Relaxed structures from a DFT study of atomic C adsorbed on Rh(111) precovered with 3.0 I per nm²

They can include metastable forms and reference structures, such as a clean host or a free molecule. Learned potentials proposed many of the starting structures, and made any amorphous part.

A slab (CI3Rh64), relaxed in rev-vdW-DF2 with the first 32 atoms held:
68
Lattice="10.7803 0 0 -5.3901 9.336 0 0 0 22.5" pbc="T T F"
Rh 0 1.556 6
Rh 2.695 1.556 6
Rh 5.39 1.556 6
Rh 8.085 1.556 6
Rh -1.347 3.89 6
Rh 1.347 3.89 6
Rh 4.043 3.89 6
Rh 6.738 3.89 6
Rh -2.695 6.224 6
Rh 0 6.224 6
Rh 2.695 6.224 6
Rh 5.39 6.224 6
Rh -4.043 8.558 6
Rh -1.348 8.558 6
Rh 1.348 8.558 6
Rh 4.043 8.558 6
Rh 1.347 0.778 8.2
Rh 4.043 0.778 8.2
Rh 6.738 0.778 8.2
Rh 9.433 0.778 8.2
Rh 0 3.112 8.2
Rh 2.695 3.112 8.2
Rh 5.39 3.112 8.2
Rh 8.085 3.112 8.2
Rh -1.347 5.446 8.2
Rh 1.347 5.446 8.2
Rh 4.043 5.446 8.2
Rh 6.738 5.446 8.2
Rh -2.695 7.78 8.2
Rh 0 7.78 8.2
Rh 2.695 7.78 8.2
Rh 5.39 7.78 8.2
Rh -0.001 0.007 10.374
Rh 2.689 0.004 10.352
Rh 5.385 0.005 10.372
Rh 8.081 0.003 10.366
Rh 1.341 2.332 10.374
Rh 4.045 2.329 10.373
Rh 6.74 2.34 10.372
Rh 9.422 2.34 10.373
Rh -0.005 4.671 10.366
Rh 2.692 4.663 10.379
Rh 5.383 4.672 10.368
Rh 8.081 4.664 10.373
Rh -4.037 7.003 10.373
Rh -1.354 7.004 10.372
Rh 1.339 7.007 10.379
Rh 4.046 7.007 10.379
Rh -0.028 1.573 12.501
Rh 5.402 1.57 12.503
Rh -2.701 6.207 12.503
Rh 2.689 6.228 12.5
Rh 2.688 1.627 12.597
Rh 8.076 1.581 12.568
Rh -1.373 3.886 12.568
Rh 1.355 3.89 12.587
Rh 4.021 3.886 12.577
Rh 6.747 3.885 12.578
Rh -0.004 6.242 12.578
Rh 5.383 6.245 12.577
Rh -4.107 8.528 12.597
Rh -1.294 8.527 12.602
Rh 1.33 8.553 12.578
Rh 4.047 8.552 12.587
C 2.688 0.005 13.567
I 8.083 0.015 14.741
I -0.014 4.663 14.741
I 5.39 4.668 14.736

A slab (CI3Rh64), relaxed in rev-vdW-DF2 with the first 32 atoms held:
68
Lattice="10.7803 0 0 -5.3901 9.336 0 0 0 22.5" pbc="T T F"
Rh 0 1.556 6
Rh 2.695 1.556 6
Rh 5.39 1.556 6
Rh 8.085 1.556 6
Rh -1.347 3.89 6
Rh 1.347 3.89 6
Rh 4.043 3.89 6
Rh 6.738 3.89 6
Rh -2.695 6.224 6
Rh 0 6.224 6
Rh 2.695 6.224 6
Rh 5.39 6.224 6
Rh -4.043 8.558 6
Rh -1.348 8.558 6
Rh 1.348 8.558 6
Rh 4.043 8.558 6
Rh 1.347 0.778 8.2
Rh 4.043 0.778 8.2
Rh 6.738 0.778 8.2
Rh 9.433 0.778 8.2
Rh 0 3.112 8.2
Rh 2.695 3.112 8.2
Rh 5.39 3.112 8.2
Rh 8.085 3.112 8.2
Rh -1.347 5.446 8.2
Rh 1.347 5.446 8.2
Rh 4.043 5.446 8.2
Rh 6.738 5.446 8.2
Rh -2.695 7.78 8.2
Rh 0 7.78 8.2
Rh 2.695 7.78 8.2
Rh 5.39 7.78 8.2
Rh 8.082 0.006 10.381
Rh 1.352 2.326 10.372
Rh 4.036 2.333 10.364
Rh 6.73 2.336 10.38
Rh 9.428 2.337 10.364
Rh -0.01 4.668 10.374
Rh 2.7 4.679 10.374
Rh 5.407 4.67 10.381
Rh 8.079 4.674 10.37
Rh -1.357 7.012 10.381
Rh 1.347 7.005 10.364
Rh 4.047 7.007 10.369
Rh 6.733 7.006 10.354
Rh -2.695 9.327 10.374
Rh 0.001 9.334 10.377
Rh 5.379 9.324 10.381
Rh 8.089 1.545 12.548
Rh 0.008 1.567 12.534
Rh 5.391 1.577 12.548
Rh 1.345 3.895 12.521
Rh 4.021 3.903 12.533
Rh -0.002 6.207 12.532
Rh 2.642 1.595 12.574
Rh -1.298 3.905 12.573
Rh 6.696 3.875 12.552
Rh -2.632 6.199 12.598
Rh 2.68 6.174 12.574
Rh 5.332 6.185 12.596
Rh -1.317 8.538 12.551
Rh -4.059 8.626 12.595
Rh 1.323 8.564 12.552
Rh 4.034 8.602 12.551
C 6.735 7.002 13.565
I 4.021 0.812 14.709
I 8.104 3.113 14.715
I 2.664 7.765 14.715

A slab (CI3Rh64), relaxed in rev-vdW-DF2 with the first 32 atoms held:
68
Lattice="10.7803 0 0 -5.3901 9.336 0 0 0 22.5" pbc="T T F"
Rh 0 1.556 6
Rh 2.695 1.556 6
Rh 5.39 1.556 6
Rh 8.085 1.556 6
Rh -1.347 3.89 6
Rh 1.347 3.89 6
Rh 4.043 3.89 6
Rh 6.738 3.89 6
Rh -2.695 6.224 6
Rh 0 6.224 6
Rh 2.695 6.224 6
Rh 5.39 6.224 6
Rh -4.043 8.558 6
Rh -1.348 8.558 6
Rh 1.348 8.558 6
Rh 4.043 8.558 6
Rh 1.347 0.778 8.2
Rh 4.043 0.778 8.2
Rh 6.738 0.778 8.2
Rh 9.433 0.778 8.2
Rh 0 3.112 8.2
Rh 2.695 3.112 8.2
Rh 5.39 3.112 8.2
Rh 8.085 3.112 8.2
Rh -1.347 5.446 8.2
Rh 1.347 5.446 8.2
Rh 4.043 5.446 8.2
Rh 6.738 5.446 8.2
Rh -2.695 7.78 8.2
Rh 0 7.78 8.2
Rh 2.695 7.78 8.2
Rh 5.39 7.78 8.2
Rh 0.002 0.004 10.361
Rh 2.69 0.006 10.378
Rh 1.346 2.34 10.361
Rh 4.037 2.34 10.366
Rh 6.736 2.338 10.367
Rh 9.424 2.34 10.366
Rh -2.695 4.675 10.381
Rh 0.008 4.664 10.399
Rh 2.688 4.674 10.371
Rh 5.388 4.667 10.405
Rh -1.349 7 10.374
Rh 1.342 7.003 10.35
Rh 4.038 6.997 10.371
Rh 6.733 7.004 10.364
Rh -0.007 9.331 10.363
Rh 2.703 9.33 10.377
Rh -0.009 1.542 12.521
Rh 5.378 1.541 12.534
Rh -1.373 8.589 12.506
Rh 4.059 8.586 12.507
Rh 2.693 1.519 12.554
Rh 8.087 1.513 12.559
Rh -1.327 3.901 12.569
Rh 1.311 3.869 12.552
Rh 4.066 3.899 12.574
Rh 6.705 3.888 12.554
Rh -2.692 6.237 12.585
Rh -0.068 6.202 12.598
Rh 2.749 6.207 12.597
Rh 5.373 6.224 12.579
Rh -4.057 8.59 12.564
Rh 1.336 8.631 12.594
C 1.341 7.013 13.567
I 8.092 3.047 14.717
I 2.688 3.071 14.718
I -4.063 7.074 14.745

A slab (CI3Rh64), relaxed in rev-vdW-DF2 with the first 32 atoms held:
68
Lattice="10.7803 0 0 -5.3901 9.336 0 0 0 22.5" pbc="T T F"
Rh 0 1.556 6
Rh 2.695 1.556 6
Rh 5.39 1.556 6
Rh 8.085 1.556 6
Rh -1.347 3.89 6
Rh 1.347 3.89 6
Rh 4.043 3.89 6
Rh 6.738 3.89 6
Rh -2.695 6.224 6
Rh 0 6.224 6
Rh 2.695 6.224 6
Rh 5.39 6.224 6
Rh -4.043 8.558 6
Rh -1.348 8.558 6
Rh 1.348 8.558 6
Rh 4.043 8.558 6
Rh 1.347 0.778 8.2
Rh 4.043 0.778 8.2
Rh 6.738 0.778 8.2
Rh 9.433 0.778 8.2
Rh 0 3.112 8.2
Rh 2.695 3.112 8.2
Rh 5.39 3.112 8.2
Rh 8.085 3.112 8.2
Rh -1.347 5.446 8.2
Rh 1.347 5.446 8.2
Rh 4.043 5.446 8.2
Rh 6.738 5.446 8.2
Rh -2.695 7.78 8.2
Rh 0 7.78 8.2
Rh 2.695 7.78 8.2
Rh 5.39 7.78 8.2
Rh 2.692 0.003 10.384
Rh 10.777 0.004 10.365
Rh 1.343 2.336 10.365
Rh 4.038 2.339 10.365
Rh 6.737 2.336 10.37
Rh 9.425 2.338 10.368
Rh 0.01 4.664 10.399
Rh 2.688 4.675 10.371
Rh 5.387 4.669 10.409
Rh 8.083 4.668 10.37
Rh -1.347 7.003 10.363
Rh 1.344 7.004 10.35
Rh 4.033 7.005 10.371
Rh 6.73 7.004 10.364
Rh -0.001 9.335 10.364
Rh 2.704 9.329 10.398
Rh 5.379 1.541 12.537
Rh -0.007 1.559 12.525
Rh -2.688 6.241 12.536
Rh -1.382 8.578 12.516
Rh 2.701 1.516 12.555
Rh 8.077 1.531 12.568
Rh -1.331 3.91 12.568
Rh 1.313 3.87 12.55
Rh 4.07 3.896 12.571
Rh 6.706 3.908 12.562
Rh -0.076 6.203 12.598
Rh 2.736 6.2 12.592
Rh 5.399 6.198 12.571
Rh -4.006 8.574 12.555
Rh 1.327 8.633 12.599
Rh 4.044 8.598 12.551
C 1.335 7.009 13.567
I 2.684 3.073 14.717
I 8.08 3.113 14.721
I 5.42 7.809 14.717

A slab (CI3Rh64), relaxed in rev-vdW-DF2 with the first 32 atoms held:
68
Lattice="10.7803 0 0 -5.3901 9.336 0 0 0 22.5" pbc="T T F"
Rh 0 1.556 6
Rh 2.695 1.556 6
Rh 5.39 1.556 6
Rh 8.085 1.556 6
Rh -1.347 3.89 6
Rh 1.347 3.89 6
Rh 4.043 3.89 6
Rh 6.738 3.89 6
Rh -2.695 6.224 6
Rh 0 6.224 6
Rh 2.695 6.224 6
Rh 5.39 6.224 6
Rh -4.043 8.558 6
Rh -1.348 8.558 6
Rh 1.348 8.558 6
Rh 4.043 8.558 6
Rh 1.347 0.778 8.2
Rh 4.043 0.778 8.2
Rh 6.738 0.778 8.2
Rh 9.433 0.778 8.2
Rh 0 3.112 8.2
Rh 2.695 3.112 8.2
Rh 5.39 3.112 8.2
Rh 8.085 3.112 8.2
Rh -1.347 5.446 8.2
Rh 1.347 5.446 8.2
Rh 4.043 5.446 8.2
Rh 6.738 5.446 8.2
Rh -2.695 7.78 8.2
Rh 0 7.78 8.2
Rh 2.695 7.78 8.2
Rh 5.39 7.78 8.2
Rh 0.002 0 10.359
Rh 2.69 0.001 10.374
Rh 1.353 2.334 10.367
Rh 4.041 2.333 10.365
Rh 6.732 2.334 10.382
Rh 9.426 2.341 10.362
Rh -2.695 4.676 10.38
Rh -0.001 4.669 10.381
Rh 2.691 4.676 10.36
Rh 5.395 4.67 10.386
Rh -1.349 7.011 10.397
Rh 1.34 7.006 10.35
Rh 4.038 6.998 10.371
Rh 6.735 7.005 10.369
Rh -0.006 9.33 10.368
Rh 2.7 9.33 10.376
Rh 0.005 1.556 12.522
Rh 1.347 3.858 12.517
Rh 4.022 3.904 12.535
Rh -1.377 8.561 12.541
Rh 4.059 8.589 12.508
Rh 8.102 1.518 12.557
Rh 2.642 1.594 12.563
Rh 5.399 1.577 12.556
Rh -1.309 3.898 12.567
Rh 6.7 3.892 12.554
Rh -2.696 6.23 12.587
Rh -0.057 6.184 12.601
Rh 2.75 6.183 12.602
Rh 5.363 6.212 12.577
Rh -4.079 8.582 12.565
Rh 1.359 8.616 12.593
C 1.348 6.998 13.57
I 4.03 0.849 14.712
I 8.12 3.063 14.709
I 6.673 7.027 14.749
